Relaxed structures: Fm-3m PtSn2(111) on Fd-3m LuRh2(111)

4 cells of PtSn2(111) on 3 of LuRh2(111), with [1-10] along [1-21]; the film is strained by −0.9% and −0.9% in the plane and +1.3% along its normal. The learned potential PET-MAD placed the film on the substrate, for up to three pairs of terminations. DFT then relaxed up to 6 Å on each side of the interface, with the rest of the substrate held and the rest of the film rigid, and the same atoms of each slab alone.

The interface (18 Lu, 16 Pt, 36 Rh and 32 Sn atoms), relaxed in r2SCAN+rVV10:
102
Lattice="0 9.0502 0 -7.8377 -4.5251 0 0 0 40.32" pbc="T T F"
Lu -2.616 1.504 7.071
Lu -5.229 6.029 7.071
Lu -0.004 6.029 7.071
Rh -5.231 -0.006 7.367
Rh -2.618 4.519 7.367
Rh -0.005 9.044 7.367
Lu -7.837 -1.515 8.171
Lu -5.224 3.01 8.171
Lu -2.612 7.535 8.171
Rh -6.544 -3.778 9.556
Rh -5.22 -1.496 9.557
Rh -6.519 0.742 9.56
Rh -3.932 0.747 9.556
Rh -1.294 0.742 9.56
Rh -7.832 3.03 9.557
Rh -2.607 3.03 9.557
Rh -3.907 5.267 9.56
Rh -1.319 5.272 9.556
Lu -2.613 -1.509 11.264
Lu -5.225 3.016 11.264
Lu 0 3.016 11.264
Rh -5.225 -3.016 11.68
Rh -2.612 1.51 11.68
Rh 0 6.035 11.68
Lu -5.225 0 12.242
Lu 0 0 12.242
Lu -2.613 4.525 12.242
Rh -6.51 -2.273 13.828
Rh -3.937 -2.27 13.81
Rh -6.542 2.259 13.797
Rh -5.226 4.536 13.756
Rh -0.001 4.534 13.828
Rh -1.293 6.764 13.827
Rh -2.612 -0.001 13.871
Rh -3.912 2.254 13.867
Rh -1.306 2.26 13.879
Lu -5.221 -0.001 15.434
Lu -7.83 4.525 15.434
Lu -2.639 4.52 15.393
Rh -5.349 3.163 15.89
Rh -2.615 7.409 15.93
Rh -7.728 -1.476 15.956
Lu -2.603 1.493 16.7
Lu -0.008 6.022 16.691
Lu -5.229 -2.978 16.763
Rh -5.234 1.492 17.769
Rh -3.951 -0.784 17.926
Rh -1.284 -0.695 17.851
Rh -3.877 3.739 17.874
Rh -1.377 3.795 17.866
Rh -7.779 -3.041 17.977
Rh -6.513 3.788 18.211
Rh -2.609 6.033 18.247
Rh -6.631 -0.62 18.348
Sn -0.512 6.937 19.852
Sn -4.672 4.958 19.958
Sn -4.621 0.448 20.11
Sn -0.713 2.672 20.14
Pt -3.287 7.142 20.906
Pt -7.246 4.864 20.954
Pt -7.177 0.327 21.119
Pt -3.312 2.688 21.063
Sn -1.986 0.322 21.8
Sn -5.877 -1.92 21.902
Sn -5.909 2.682 21.931
Sn -2.006 4.949 21.903
Sn -7.222 -4.131 23.735
Sn -3.286 -1.864 23.729
Sn -7.204 0.391 23.815
Sn -3.277 2.654 23.781
Pt -5.888 -1.875 24.73
Pt -1.982 0.398 24.682
Pt -5.888 2.671 24.744
Pt -1.985 4.933 24.747
Sn -4.588 0.404 25.672
Sn -0.669 2.666 25.672
Sn -4.588 4.929 25.672
Sn -0.669 7.191 25.672
Sn -5.893 -1.86 27.529
Sn -1.974 0.403 27.529
Sn -5.893 2.665 27.529
Sn -1.974 4.928 27.529
Pt -4.585 0.403 28.488
Pt -0.667 2.666 28.488
Pt -4.585 4.928 28.488
Pt -0.667 7.191 28.488
Sn -7.201 -4.121 29.427
Sn -3.282 -1.859 29.427
Sn -7.201 0.404 29.427
Sn -3.282 2.666 29.427
Sn -4.585 0.4 31.34
Sn -0.666 2.663 31.34
Sn -4.585 4.926 31.34
Sn -0.666 7.188 31.34
Pt -7.199 -4.127 32.145
Pt -3.28 -1.864 32.145
Pt -7.199 0.399 32.145
Pt -3.28 2.661 32.145
Sn -5.896 -1.864 33.263
Sn -1.978 0.398 33.263
Sn -5.896 2.661 33.263
Sn -1.978 4.923 33.263

The strained slab of Fm-3m PtSn2(111) alone (16 Pt and 32 Sn atoms), relaxed in r2SCAN+rVV10:
48
Lattice="0 9.0502 0 -7.8377 -4.5251 0 0 0 26.88" pbc="T T F"
Sn -4.563 0.419 6.834
Sn -0.644 2.681 6.834
Sn -4.563 4.944 6.834
Sn -0.644 7.206 6.834
Pt -7.194 -4.138 7.929
Pt -3.275 -1.876 7.929
Pt -7.194 0.387 7.929
Pt -3.275 2.649 7.929
Sn -5.888 -1.876 8.692
Sn -1.969 0.387 8.692
Sn -5.888 2.649 8.692
Sn -1.969 4.912 8.692
Sn -7.196 -4.138 10.631
Sn -3.277 -1.876 10.631
Sn -7.196 0.387 10.631
Sn -3.277 2.649 10.631
Pt -5.888 -1.873 11.551
Pt -1.969 0.39 11.551
Pt -5.888 2.652 11.551
Pt -1.969 4.915 11.551
Sn -4.58 0.393 12.507
Sn -0.661 2.655 12.507
Sn -4.58 4.918 12.507
Sn -0.661 7.18 12.507
Sn -5.885 -1.871 14.364
Sn -1.966 0.391 14.364
Sn -5.885 2.654 14.364
Sn -1.966 4.917 14.364
Pt -4.578 0.392 15.323
Pt -0.659 2.655 15.323
Pt -4.578 4.917 15.323
Pt -0.659 7.18 15.323
Sn -7.193 -4.132 16.263
Sn -3.275 -1.87 16.263
Sn -7.193 0.393 16.263
Sn -3.275 2.655 16.263
Sn -4.578 0.389 18.175
Sn -0.659 2.652 18.175
Sn -4.578 4.915 18.175
Sn -0.659 7.177 18.175
Pt -7.192 -4.138 18.98
Pt -3.273 -1.875 18.98
Pt -7.192 0.388 18.98
Pt -3.273 2.65 18.98
Sn -5.889 -1.875 20.098
Sn -1.97 0.387 20.098
Sn -5.889 2.65 20.098
Sn -1.97 4.912 20.098

The interface (18 Lu, 16 Pt, 36 Rh and 32 Sn atoms), relaxed in r2SCAN+rVV10:
102
Lattice="0 9.0502 0 -7.8377 -4.5251 0 0 0 40.32" pbc="T T F"
Rh -5.217 -0.002 6.771
Rh -7.83 4.523 6.771
Rh -2.604 4.523 6.771
Lu -7.836 -1.52 7.28
Lu -5.223 3.005 7.28
Lu -2.611 7.53 7.28
Rh -5.233 -1.513 8.843
Rh -6.527 0.755 8.85
Rh -1.301 0.755 8.85
Rh -2.62 3.012 8.843
Rh -3.914 5.28 8.85
Rh -0.007 7.537 8.843
Rh -3.916 0.738 8.855
Rh -6.528 5.263 8.855
Rh -1.303 5.263 8.855
Lu -7.836 -1.516 10.443
Lu -5.224 3.009 10.443
Lu -2.611 7.534 10.443
Rh -7.835 1.505 10.982
Rh -2.61 1.505 10.982
Rh -5.223 6.03 10.982
Lu -5.224 -0.007 11.469
Lu -2.612 4.518 11.469
Lu 0.001 9.043 11.469
Rh -6.531 -2.263 13.114
Rh -3.919 -2.263 13.114
Rh -2.613 0 13.114
Rh -6.531 2.263 13.114
Rh -3.919 2.262 13.114
Rh -1.306 2.263 13.114
Rh -5.225 4.525 13.114
Rh 0 4.525 13.114
Rh -1.306 6.788 13.114
Lu -5.218 0.004 14.644
Lu -2.61 4.523 14.638
Lu -7.831 4.518 14.704
Rh -7.808 -1.547 15.238
Rh -2.585 -1.455 15.237
Rh -5.282 3.016 15.242
Lu -2.603 1.528 15.73
Lu -5.198 6.027 15.718
Lu -0.013 6.01 15.728
Rh -1.363 3.746 17.245
Rh -3.906 3.825 17.235
Rh -2.56 5.988 17.229
Rh -3.97 -0.787 17.316
Rh -6.519 -0.705 17.326
Rh -5.173 1.476 17.316
Rh -0.01 1.489 17.413
Rh -6.529 3.779 17.446
Rh -1.296 8.289 17.455
Lu -5.37 -3.006 18.868
Lu -2.561 1.348 18.895
Lu -7.742 1.615 18.877
Sn -4.921 2.947 19.538
Sn -0.079 3.274 19.519
Sn -2.821 7.305 19.526
Pt -2.58 4.512 19.839
Sn -7.823 4.51 20.154
Pt -6.591 -2.404 21.457
Pt -2.444 -0.022 21.469
Pt -6.614 2.358 21.452
Sn -5.206 -0.014 21.952
Sn -1.601 2.474 22.034
Sn -1.349 6.405 22.021
Sn -4.902 4.649 22.076
Sn -6.554 -2.255 24.101
Sn -2.593 -0.018 24.113
Sn -6.505 2.286 24.105
Sn -2.607 4.541 24.101
Pt -5.218 0.002 25.061
Pt -1.327 2.271 25.151
Pt -5.205 4.542 25.162
Pt -1.294 6.78 25.169
Sn -7.835 -4.522 26.012
Sn -3.916 -2.26 26.012
Sn -7.835 0.003 26.012
Sn -3.916 2.266 26.012
Sn -5.221 0.002 27.869
Sn -1.302 2.264 27.869
Sn -5.221 4.527 27.869
Sn -1.302 6.789 27.869
Pt -7.833 -4.523 28.828
Pt -3.914 -2.26 28.828
Pt -7.833 0.002 28.828
Pt -3.914 2.265 28.828
Sn -6.529 -2.259 29.767
Sn -2.61 0.003 29.767
Sn -6.529 2.266 29.767
Sn -2.61 4.528 29.767
Sn -7.832 0 31.68
Sn -3.913 2.262 31.68
Sn -7.832 4.525 31.68
Sn -3.913 6.787 31.68
Pt -6.527 -2.265 32.485
Pt -2.609 -0.002 32.485
Pt -6.527 2.26 32.485
Pt -2.609 4.523 32.485
Sn -5.225 -0.002 33.602
Sn -1.306 2.26 33.602
Sn -5.225 4.523 33.602
Sn -1.306 6.785 33.602

The interface (18 Lu, 16 Pt, 36 Rh and 32 Sn atoms), relaxed in r2SCAN+rVV10:
102
Lattice="0 9.0502 0 -7.8377 -4.5251 0 0 0 40.32" pbc="T T F"
Rh -6.544 -3.777 7.159
Rh -5.225 -1.49 7.161
Rh -6.517 0.746 7.158
Rh -3.932 0.748 7.159
Rh -1.292 0.746 7.158
Rh -2.612 3.035 7.161
Rh -3.905 5.271 7.158
Rh -1.319 5.273 7.159
Rh 0 7.56 7.161
Lu -5.226 3.014 8.347
Lu -0.001 3.014 8.347
Lu -2.614 7.539 8.347
Rh -5.224 -3.017 9.21
Rh -2.612 1.508 9.21
Rh 0.001 6.033 9.21
Lu -5.225 -0.002 9.634
Lu -2.613 4.523 9.634
Lu 0 9.048 9.634
Rh -6.539 -2.257 11.297
Rh -3.905 -2.255 11.29
Rh -7.837 -0.011 11.293
Rh -2.611 -0.011 11.293
Rh -6.518 2.27 11.29
Rh -3.926 2.268 11.297
Rh -1.293 2.27 11.29
Rh -5.224 4.514 11.293
Rh -1.314 6.793 11.297
Lu -5.225 0 12.892
Lu 0 0 12.892
Lu -2.613 4.525 12.892
Rh -2.576 -1.477 13.448
Rh -5.267 3.031 13.437
Rh -0.022 2.998 13.483
Lu -5.239 -3 13.701
Lu -2.592 1.504 13.942
Lu -0.01 6.009 13.912
Rh -3.911 -0.729 15.513
Rh -5.241 1.472 15.492
Rh -3.892 3.677 15.505
Rh -2.558 6.007 15.497
Rh -7.801 -3.042 15.643
Rh -6.504 -0.793 15.611
Rh -6.562 3.708 15.568
Rh -1.292 8.295 15.644
Rh -1.274 3.747 15.661
Lu -5.054 5.88 16.637
Lu -0.04 5.824 17.119
Lu -2.399 1.72 17.188
Rh -5.142 0.095 17.683
Rh -7.793 4.461 17.829
Rh -2.866 4.623 17.773
Lu -2.762 -1.452 18.01
Lu -5.336 3.059 18.156
Lu -6.988 -1.965 18.408
Sn -1.195 4.065 19.603
Sn -4.324 5.593 19.825
Sn -4.358 0.74 20.022
Sn -0.448 7.644 19.996
Pt -6.906 -3.681 20.787
Pt -6.996 0.888 20.92
Pt -3.344 3.167 20.88
Pt -3.006 -1.336 21.084
Sn -1.666 1.073 21.65
Sn -5.764 -1.395 21.806
Sn -5.783 3.141 21.886
Sn -1.856 5.472 22.014
Sn -7.02 -3.633 23.667
Sn -7.005 0.869 23.708
Sn -3.116 3.125 23.688
Sn -3.107 -1.284 23.768
Pt -5.722 -1.372 24.68
Pt -1.767 0.934 24.666
Pt -5.711 3.154 24.698
Pt -1.79 5.421 24.735
Sn -4.398 0.907 25.626
Sn -0.479 3.169 25.626
Sn -4.398 5.432 25.626
Sn -0.479 7.694 25.626
Sn -5.703 -1.357 27.483
Sn -1.784 0.905 27.483
Sn -5.703 3.168 27.483
Sn -1.784 5.431 27.483
Pt -4.396 0.906 28.442
Pt -0.477 3.169 28.442
Pt -4.396 5.431 28.442
Pt -0.477 7.694 28.442
Sn -7.011 -3.618 29.381
Sn -3.092 -1.356 29.381
Sn -7.011 0.907 29.381
Sn -3.092 3.169 29.381
Sn -4.395 0.903 31.294
Sn -0.476 3.166 31.294
Sn -4.395 5.429 31.294
Sn -0.476 7.691 31.294
Pt -7.009 -3.623 32.099
Pt -3.091 -1.361 32.099
Pt -7.009 0.901 32.099
Pt -3.091 3.164 32.099
Sn -5.707 -1.361 33.217
Sn -1.788 0.901 33.217
Sn -5.707 3.164 33.217
Sn -1.788 5.426 33.217
